Relaxed structures: P63/mmc GaS(0001) on P63/mmc WSe2(0001)

7 cells of GaS(0001) on 9 of WSe2(0001), with [41-50] along [11-20]; the film is strained by +4.5% and +4.5% in the plane and −2.6% along its normal. The learned potential PET-MAD placed the film on the substrate, for up to three pairs of terminations. DFT then relaxed up to 6 Å on each side of the interface, with the rest of the substrate held and the rest of the film rigid, and the same atoms of each slab alone.

The interface (42 Ga, 42 S, 72 Se and 36 W atoms), relaxed in r2SCAN+rVV10:
192
Lattice="9.8979 0 0 -4.949 8.5719 0 0 0 60.48" pbc="T T F"
Se 1.656 0.946 7.191
Se 4.955 0.946 7.191
Se 8.255 0.946 7.191
Se 0.006 3.803 7.191
Se 3.306 3.803 7.191
Se 6.605 3.803 7.191
Se -1.643 6.66 7.191
Se 1.656 6.66 7.191
Se 4.955 6.66 7.191
W 0.004 1.898 8.855
W 3.303 1.898 8.855
W 6.602 1.898 8.855
W -1.646 4.755 8.855
W 1.653 4.755 8.855
W 4.953 4.755 8.855
W -3.296 7.613 8.855
W 0.004 7.613 8.855
W 3.303 7.613 8.855
Se 1.654 0.945 10.515
Se 4.953 0.945 10.515
Se 8.252 0.945 10.515
Se 0.004 3.802 10.515
Se 3.303 3.802 10.515
Se 6.603 3.802 10.515
Se -1.646 6.66 10.515
Se 1.653 6.66 10.515
Se 4.953 6.66 10.515
Se 0 1.905 13.831
Se 3.299 1.905 13.831
Se 6.599 1.905 13.831
Se -1.65 4.762 13.831
Se 1.65 4.762 13.831
Se 4.949 4.762 13.831
Se -3.299 7.619 13.831
Se 0 7.619 13.831
Se 3.299 7.619 13.831
W 1.65 0.952 15.497
W 4.949 0.952 15.497
W 8.248 0.952 15.497
W 0 3.81 15.497
W 3.299 3.81 15.497
W 6.599 3.81 15.497
W -1.65 6.667 15.497
W 1.65 6.667 15.497
W 4.949 6.667 15.497
Se 0 1.905 17.164
Se 3.299 1.905 17.164
Se 6.599 1.905 17.164
Se -1.65 4.762 17.164
Se 1.65 4.762 17.164
Se 4.949 4.762 17.164
Se -3.299 7.619 17.164
Se 0 7.619 17.164
Se 3.299 7.619 17.164
Se 1.65 0.952 20.373
Se 4.949 0.952 20.373
Se 8.248 0.952 20.373
Se 0 3.81 20.373
Se 3.299 3.81 20.373
Se 6.599 3.81 20.373
Se -1.65 6.667 20.373
Se 1.65 6.667 20.373
Se 4.949 6.667 20.373
W 0 1.905 22.039
W 3.299 1.905 22.039
W 6.599 1.905 22.039
W -1.65 4.762 22.039
W 1.65 4.762 22.039
W 4.949 4.762 22.039
W -3.299 7.619 22.039
W 0 7.619 22.039
W 3.299 7.619 22.039
Se 1.65 0.952 23.705
Se 4.949 0.952 23.705
Se 8.248 0.952 23.705
Se 0 3.81 23.705
Se 3.299 3.81 23.705
Se 6.599 3.81 23.705
Se -1.65 6.667 23.705
Se 1.65 6.667 23.705
Se 4.949 6.667 23.705
Se -0.004 1.907 26.979
Se 3.29 1.913 26.986
Se 6.587 1.916 26.978
Se -1.655 4.77 26.985
Se 1.641 4.765 26.986
Se 4.937 4.769 26.986
Se -3.31 7.621 26.987
Se -0.014 7.627 26.986
Se 3.284 7.62 26.98
W 4.94 0.962 28.65
W 8.237 0.957 28.638
W -0.006 3.81 28.649
W 6.591 3.821 28.648
W 1.644 0.953 28.651
W 3.29 3.816 28.656
W -1.66 6.673 28.656
W 1.633 6.671 28.651
W 4.935 6.672 28.652
Se -0.01 1.899 30.304
Se 3.291 1.911 30.321
Se 6.596 1.918 30.302
Se -1.651 4.764 30.316
Se 1.638 4.765 30.322
Se 4.941 4.77 30.321
Se -3.316 7.62 30.321
Se -0.012 7.633 30.319
Se 3.277 7.628 30.306
S 2.709 0.188 33.756
S 6.237 1.402 33.786
S -0.125 2.643 33.783
S 3.411 3.857 33.755
S 6.939 5.082 33.76
S 0.59 6.304 33.759
S 4.13 7.533 33.777
Ga 0.592 0.596 34.764
Ga 4.112 1.819 34.763
Ga 7.649 3.047 34.766
Ga 1.297 4.271 34.764
Ga 4.825 5.486 34.762
Ga -1.536 6.715 34.752
Ga 2.001 7.932 34.766
Ga 0.587 0.594 37.203
Ga 4.118 1.819 37.203
Ga 7.654 3.043 37.205
Ga 1.294 4.267 37.203
Ga 4.826 5.489 37.202
Ga -1.536 6.715 37.198
Ga 2 7.938 37.204
S 2.706 0.184 38.196
S 6.241 1.409 38.196
S -0.122 2.634 38.196
S 3.413 3.858 38.196
S 6.948 5.083 38.196
S 0.585 6.307 38.196
S 4.12 7.532 38.196
S 0.583 0.595 41.287
S 4.118 1.82 41.287
S 7.653 3.045 41.287
S 1.29 4.269 41.287
S 4.825 5.494 41.287
S -1.538 6.718 41.287
S 1.997 7.943 41.287
Ga 2.704 0.186 42.292
Ga 6.239 1.411 42.292
Ga -0.123 2.635 42.292
Ga 3.412 3.86 42.292
Ga 6.947 5.084 42.292
Ga 0.584 6.309 42.292
Ga 4.118 7.533 42.292
Ga 2.708 0.185 44.731
Ga 6.243 1.41 44.731
Ga -0.12 2.635 44.731
Ga 3.415 3.859 44.731
Ga 6.95 5.084 44.731
Ga 0.587 6.308 44.731
Ga 4.122 7.533 44.731
S 0.588 0.595 45.733
S 4.123 1.819 45.733
S 7.658 3.044 45.733
S 1.295 4.268 45.733
S 4.83 5.493 45.733
S -1.533 6.717 45.733
S 2.002 7.942 45.733
S 2.702 0.188 48.819
S 6.237 1.413 48.819
S -0.126 2.637 48.819
S 3.409 3.862 48.819
S 6.944 5.086 48.819
S 0.581 6.311 48.819
S 4.116 7.535 48.819
Ga 0.583 0.598 49.825
Ga 4.118 1.822 49.825
Ga 7.652 3.047 49.825
Ga 1.29 4.271 49.825
Ga 4.825 5.496 49.825
Ga -1.538 6.72 49.825
Ga 1.997 7.945 49.825
Ga 0.582 0.597 52.275
Ga 4.117 1.821 52.275
Ga 7.652 3.046 52.275
Ga 1.289 4.271 52.275
Ga 4.824 5.495 52.275
Ga -1.539 6.72 52.275
Ga 1.996 7.944 52.275
S 2.702 0.19 53.288
S 6.237 1.415 53.288
S -0.126 2.639 53.288
S 3.409 3.864 53.288
S 6.944 5.088 53.288
S 0.581 6.313 53.288
S 4.116 7.537 53.288

The strained slab of P63/mmc GaS(0001) alone (42 Ga and 42 S atoms), relaxed in r2SCAN+rVV10:
84
Lattice="9.8979 0 0 -4.949 8.5719 0 0 0 33.6" pbc="T T F"
S 2.706 0.185 7.05
S 6.241 1.41 7.049
S -0.122 2.634 7.05
S 3.413 3.858 7.049
S 6.948 5.083 7.05
S 0.586 6.308 7.05
S 4.12 7.532 7.05
Ga 0.585 0.593 8.046
Ga 4.12 1.817 8.046
Ga 7.655 3.042 8.046
Ga 1.292 4.267 8.046
Ga 4.826 5.491 8.046
Ga -1.536 6.716 8.046
Ga 1.999 7.941 8.047
Ga 0.586 0.594 10.491
Ga 4.121 1.818 10.49
Ga 7.656 3.043 10.491
Ga 1.293 4.267 10.491
Ga 4.828 5.492 10.491
Ga -1.535 6.716 10.491
Ga 2 7.941 10.491
S 2.708 0.186 11.487
S 6.243 1.411 11.487
S -0.12 2.635 11.487
S 3.415 3.86 11.487
S 6.949 5.084 11.487
S 0.587 6.309 11.487
S 4.122 7.533 11.487
S 0.584 0.597 14.578
S 4.119 1.821 14.578
S 7.654 3.046 14.578
S 1.291 4.271 14.578
S 4.826 5.495 14.578
S -1.537 6.72 14.578
S 1.998 7.944 14.578
Ga 2.706 0.188 15.582
Ga 6.241 1.412 15.582
Ga -0.122 2.637 15.582
Ga 3.413 3.861 15.582
Ga 6.948 5.086 15.582
Ga 0.585 6.31 15.582
Ga 4.12 7.535 15.582
Ga 2.709 0.187 18.022
Ga 6.244 1.412 18.022
Ga -0.119 2.636 18.022
Ga 3.416 3.861 18.022
Ga 6.951 5.085 18.022
Ga 0.588 6.31 18.022
Ga 4.123 7.534 18.022
S 0.589 0.596 19.024
S 4.124 1.821 19.024
S 7.659 3.045 19.024
S 1.296 4.27 19.024
S 4.831 5.494 19.024
S -1.532 6.719 19.024
S 2.003 7.943 19.024
S 2.703 0.189 22.11
S 6.238 1.414 22.11
S -0.125 2.639 22.11
S 3.41 3.863 22.11
S 6.945 5.088 22.11
S 0.582 6.312 22.11
S 4.117 7.537 22.11
Ga 0.584 0.599 23.116
Ga 4.119 1.824 23.116
Ga 7.654 3.048 23.116
Ga 1.291 4.273 23.116
Ga 4.826 5.497 23.116
Ga -1.537 6.722 23.116
Ga 1.998 7.946 23.116
Ga 0.583 0.598 25.566
Ga 4.118 1.823 25.566
Ga 7.653 3.048 25.566
Ga 1.29 4.272 25.566
Ga 4.825 5.497 25.566
Ga -1.538 6.721 25.566
Ga 1.997 7.946 25.566
S 2.703 0.192 26.579
S 6.238 1.416 26.579
S -0.125 2.641 26.579
S 3.41 3.865 26.579
S 6.945 5.09 26.579
S 0.582 6.314 26.579
S 4.117 7.539 26.579
